Relaxed surfaces of ScGeNi2 (Fm-3m)

Miller indices refer to the conventional cell with roughly a = 6.0 Å. A slab's termination, or an adsorbate's site, needn't be the most stable one. Unless it was free, the lattice is the bulk crystal's, which may come from another functional.

A (110) slab (7 Ge, 14 Ni and 7 Sc atoms), relaxed in r2SCAN:
28
Lattice="4.2215 0 0 0 5.97 0 0 0 27.5644" pbc="T T F"
Sc 0 0 7.12
Ge 0 2.985 7.441
Ni 2.111 1.669 7.54
Ni 2.111 4.301 7.54
Ni 0 1.319 9.286
Ni 0 4.651 9.286
Ge 2.111 0 9.4
Sc 2.111 2.985 9.629
Sc 0 0 11.567
Ni 2.111 1.516 11.738
Ge 0 2.985 11.682
Ni 2.111 4.454 11.738
Ge 2.111 0 13.782
Ni 0 1.385 13.782
Sc 2.111 2.985 13.782
Ni 0 4.585 13.782
Ni 2.111 1.516 15.826
Ni 2.111 4.454 15.826
Ge 0 2.985 15.882
Sc 0 0 15.997
Sc 2.111 2.985 17.936
Ge 2.111 0 18.165
Ni 0 1.319 18.278
Ni 0 4.651 18.278
Ni 2.111 1.669 20.024
Ni 2.111 4.301 20.024
Ge 0 2.985 20.124
Sc 0 0 20.445

A (331) slab (16 Ge, 32 Ni and 16 Sc atoms), relaxed in r2SCAN with the first 22 atoms held:
64
Lattice="4.2215 0 0 0 18.4009 0 0 0 25.857" pbc="T T F"
Ni 2.111 2.421 11.216
Ni 0 11.622 11.216
Sc 0 0.968 11.559
Sc 2.111 10.169 11.559
Ni 0 8.716 11.901
Ni 2.111 17.917 11.901
Ge 2.111 7.264 12.244
Ge 0 16.464 12.244
Ni 0 5.811 12.586
Ni 2.111 15.011 12.586
Sc 2.111 4.358 12.928
Sc 0 13.559 12.928
Ni 0 2.905 13.271
Ni 2.111 12.106 13.271
Ge 2.111 1.453 13.613
Ge 0 10.653 13.613
Ni 0 0 13.956
Ni 2.111 9.2 13.956
Sc 0 7.748 14.298
Sc 2.111 16.948 14.298
Ni 2.111 6.295 14.641
Ni 0 15.496 14.641
Sc 0 18.343 7.469
Ni 0 7.53 7.994
Ni 2.111 16.856 8.012
Ge 2.111 6.318 8.238
Ge 0 15.498 8.227
Sc 2.111 3.368 8.642
Sc 0 12.552 8.582
Ni 2.111 14.208 8.59
Ni 0 5.023 8.662
Ni 2.111 8.649 8.949
Ni 0 1.858 9.197
Ni 2.111 11.149 9.256
Ge 2.111 0.505 9.425
Ge 0 9.731 9.354
Ni 0 17.51 9.797
Sc 0 6.95 10.225
Sc 2.111 15.968 10.29
Ni 0 14.285 10.421
Ni 2.111 5.185 10.498
Ge 0 3.858 10.805
Ge 2.111 13.036 10.807
Ge 0 4.881 15.05
Ge 2.111 14.059 15.052
Ni 2.111 3.632 15.436
Ni 0 12.732 15.359
Sc 0 1.949 15.567
Sc 2.111 10.967 15.632
Ni 2.111 0.407 16.06
Ge 0 17.412 16.432
Ge 2.111 8.186 16.503
Ni 0 6.768 16.601
Ni 2.111 16.058 16.66
Ni 0 9.268 16.908
Ni 2.111 12.893 17.195
Sc 0 14.549 17.215
Ni 0 3.709 17.267
Sc 2.111 5.365 17.275
Ge 2.111 2.419 17.63
Ge 0 11.598 17.619
Ni 0 1.06 17.845
Ni 2.111 10.386 17.863
Sc 2.111 17.975 18.388

A (111) slab (5 Ge, 10 Ni and 5 Sc atoms), relaxed in r2SCAN with the first 10 atoms held:
20
Lattice="4.2215 0 0 -2.1107 3.6559 0 0 0 31.2723" pbc="T T F"
Ni 2.111 1.219 11.759
Ge 0 0 12.62
Ni 0 2.437 13.482
Sc 2.111 1.219 14.344
Ni 0 0 15.205
Ge 0 2.437 16.067
Ni 2.111 1.219 16.929
Sc 0 0 17.79
Ni 0 2.437 18.652
Ge 2.111 1.219 19.514
Sc 0 0 7.391
Ni 0 2.437 8.356
Ge 2.111 1.219 9.11
Ni 0 0 9.887
Sc 0 2.437 10.884
Ni 0 0 20.26
Sc 0 2.437 21.345
Ni 2.111 1.219 23.03
Ge 0 0 23.095
Ni 0 2.437 23.657

A (311) slab (14 Ge, 28 Ni and 14 Sc atoms), relaxed in r2SCAN with the first 22 atoms held:
56
Lattice="7.3118 0 0 2.4373 8.0835 0 0 0 27.5003" pbc="T T F"
Sc 0 0 11.5
Sc 1.219 4.042 11.5
Ni 4.875 0.735 11.95
Ni 6.093 4.777 11.95
Ge 2.437 1.47 12.4
Ge 3.656 5.511 12.4
Ni 7.312 2.205 12.85
Ni 8.53 6.246 12.85
Sc 4.875 2.939 13.3
Sc 6.093 6.981 13.3
Ni 2.437 3.674 13.75
Ni 3.656 7.716 13.75
Ge 6.093 0.367 14.2
Ge 7.312 4.409 14.2
Ni 3.656 1.102 14.65
Ni 4.875 5.144 14.65
Sc 1.219 1.837 15.1
Sc 2.437 5.879 15.1
Ni 6.093 2.572 15.55
Ni 7.312 6.614 15.55
Ge 3.656 3.307 16
Ge 4.875 7.349 16
Ni 3.836 5.38 7.804
Sc 8.41 6.411 7.927
Sc 7.002 1.952 8.046
Sc 3.211 1.209 8.146
Ni 4.893 3.137 8.515
Ni 5.969 6.745 8.536
Ge 2.319 3.799 8.766
Ge 3.567 7.583 8.789
Ni 7.253 4.4 9.248
Ni 5.186 0.589 9.382
Ni 1.201 1.901 10.012
Sc 4.695 5.148 9.98
Ni 2.171 5.934 10.067
Ni 2.832 0.024 10.524
Ni 3.613 2.431 10.507
Ge 6.1 2.592 10.645
Ge 7.216 6.581 10.647
Ni 1.456 3.987 16.685
Sc 4.975 0.635 17.014
Sc 6.165 4.821 17.017
Ni 2.889 7.978 17.13
Ni 2.544 1.46 17.243
Ni 3.701 5.485 17.214
Ge 7.274 2.233 17.647
Ge 8.757 6.14 17.927
Sc 3.124 3.612 18.908
Ni 7.609 4.236 18.948
Ni 6.314 0.292 19.062
Sc 4.258 7.246 19.089
Ni 6.878 6.747 19.237
Ni 1.415 1.653 19.313
Ni 5.616 2.614 19.296
Ge 3.859 0.994 19.6
Ge 5.487 4.896 19.8
